Relaxed structures: MgPSe3 on ZnPS3

In the stack, the two sheets are strained by up to about 3% to share a cell.

The stack (Mg14P32S54Se42Zn18), relaxed in r2SCAN+rVV10:
160
Lattice="17.3724 0 0 -8.6862 15.0449 0 0 0 24.1946" pbc="T T F"
S 7.729 0.001 6.981
S 13.521 0.007 6.969
S -0.969 1.682 6.981
S 4.82 1.68 6.98
S 10.605 1.685 6.971
S 1.924 3.335 6.965
S 7.713 3.338 6.983
S 13.505 3.338 6.986
S -0.958 5.016 6.981
S 4.835 5.022 6.971
S 10.624 5.014 6.984
S -3.867 6.695 6.981
S 1.919 6.699 6.973
S 7.716 6.697 6.984
S 10.609 8.35 6.967
S -0.975 8.353 6.978
S 4.819 8.351 6.986
S -3.854 10.037 6.971
S 1.938 10.028 6.981
S 7.728 10.031 6.983
S -0.97 11.712 6.979
S 4.819 11.709 6.981
S 10.603 11.715 6.971
S -3.867 13.368 6.985
S 1.924 13.365 6.966
S 7.712 13.368 6.98
S -6.748 15.043 6.983
P 5.791 0.002 7.517
P 11.578 0.003 7.489
P 17.37 0.001 7.514
P -2.896 5.018 7.518
P 2.892 5.017 7.491
P 8.684 5.016 7.516
P -0.003 10.031 7.511
P 5.789 10.031 7.518
P 11.575 10.034 7.491
Zn 2.894 1.672 8.592
Zn 8.683 1.673 8.598
Zn 14.475 1.676 8.597
Zn -0.001 3.342 8.595
Zn 5.788 3.348 8.593
Zn 11.577 3.344 8.6
Zn -0.005 6.689 8.596
Zn 5.788 6.689 8.601
Zn 11.579 6.688 8.594
Zn -2.899 8.363 8.593
Zn 2.892 8.359 8.6
Zn 8.686 8.357 8.596
Zn -2.896 11.706 8.597
Zn 2.893 11.701 8.592
Zn 8.681 11.704 8.598
Zn -5.795 13.375 8.599
Zn -0.001 13.372 8.594
Zn 5.788 13.377 8.593
P 5.792 0.003 9.716
P 11.575 0.001 9.684
P 17.369 0.001 9.712
P -2.894 5.019 9.716
P 2.889 5.014 9.686
P 8.685 5.016 9.716
P -0.005 10.031 9.709
P 5.789 10.032 9.717
P 11.572 10.033 9.687
S 3.85 0.005 10.236
S 15.423 0.013 10.225
S 0.979 1.678 10.224
S 6.765 1.689 10.229
S 12.538 1.685 10.217
S -1.926 3.333 10.235
S 3.871 3.335 10.201
S 9.653 3.331 10.236
S 0.947 5 10.212
S 6.74 5.026 10.232
S 12.536 5.022 10.235
S -1.923 6.705 10.232
S 3.851 6.696 10.221
S 9.666 6.695 10.228
S 0.961 8.344 10.231
S 6.758 8.346 10.234
S -4.817 8.357 10.205
S -1.95 10.044 10.225
S 3.846 10.031 10.237
S 9.631 10.019 10.213
S -4.837 11.717 10.216
S 0.979 11.708 10.222
S 6.759 11.718 10.234
S -1.926 13.363 10.235
S 3.869 13.368 10.202
S 9.647 13.359 10.233
S 0.948 15.032 10.211
Se 6.137 0.227 13.779
Se 9.764 0.896 13.793
Se 13.592 1.538 13.784
Se -0.078 2.387 13.788
Se 3.544 3.03 13.791
Se 7.373 3.691 13.772
Se 11.09 4.526 13.779
Se -2.656 5.179 13.778
Se 1.181 5.854 13.799
Se 4.895 6.675 13.786
Se 8.51 7.333 13.772
Se 12.34 7.986 13.789
Se -1.302 8.814 13.782
Se 2.314 9.494 13.779
Se 6.132 10.145 13.783
Se 9.863 10.984 13.777
Se -3.886 11.633 13.789
Se -0.079 12.291 13.783
Se 3.65 13.121 13.799
Se 7.279 13.766 13.791
Se -6.274 14.444 13.788
P 7.759 1.606 14.366
P 1.547 3.757 14.377
P 12.715 5.893 14.369
P 6.512 8.052 14.364
P 0.31 10.198 14.366
P -5.89 12.353 14.371
P 5.279 14.493 14.374
Mg 5.266 4.444 15.443
Mg 10.242 8.76 15.413
Mg -2.172 13.066 15.424
Mg 0.296 0.167 15.456
Mg 4.043 0.888 15.506
Mg 11.481 2.333 15.454
Mg 15.202 3.035 15.511
Mg 8.985 5.189 15.53
Mg -0.919 6.611 15.453
Mg 2.8 7.343 15.531
Mg -3.422 9.489 15.508
Mg 4.014 10.939 15.455
Mg 7.761 11.624 15.531
Mg 1.549 13.772 15.507
P 7.756 1.601 16.577
P 1.55 3.752 16.585
P 12.719 5.899 16.577
P 6.516 8.052 16.573
P 0.308 10.201 16.576
P -5.889 12.351 16.581
P 5.274 14.496 16.583
Se 11.959 0.169 17.164
Se 15.578 0.827 17.174
Se 1.931 1.663 17.17
Se 5.756 2.315 17.168
Se 9.371 2.978 17.172
Se 13.101 3.81 17.17
Se -0.452 4.47 17.173
Se 3.174 5.123 17.172
Se 6.89 5.962 17.166
Se 10.722 6.62 17.167
Se -3.033 7.273 17.162
Se 0.694 8.115 17.172
Se 4.52 8.772 17.17
Se 8.143 9.417 17.164
Se -5.516 10.257 17.164
Se -1.69 10.914 17.164
Se 1.925 11.576 17.172
Se 5.649 12.407 17.176
Se 9.482 13.063 17.173
Se -4.271 13.725 17.168
Se -0.549 14.556 17.163
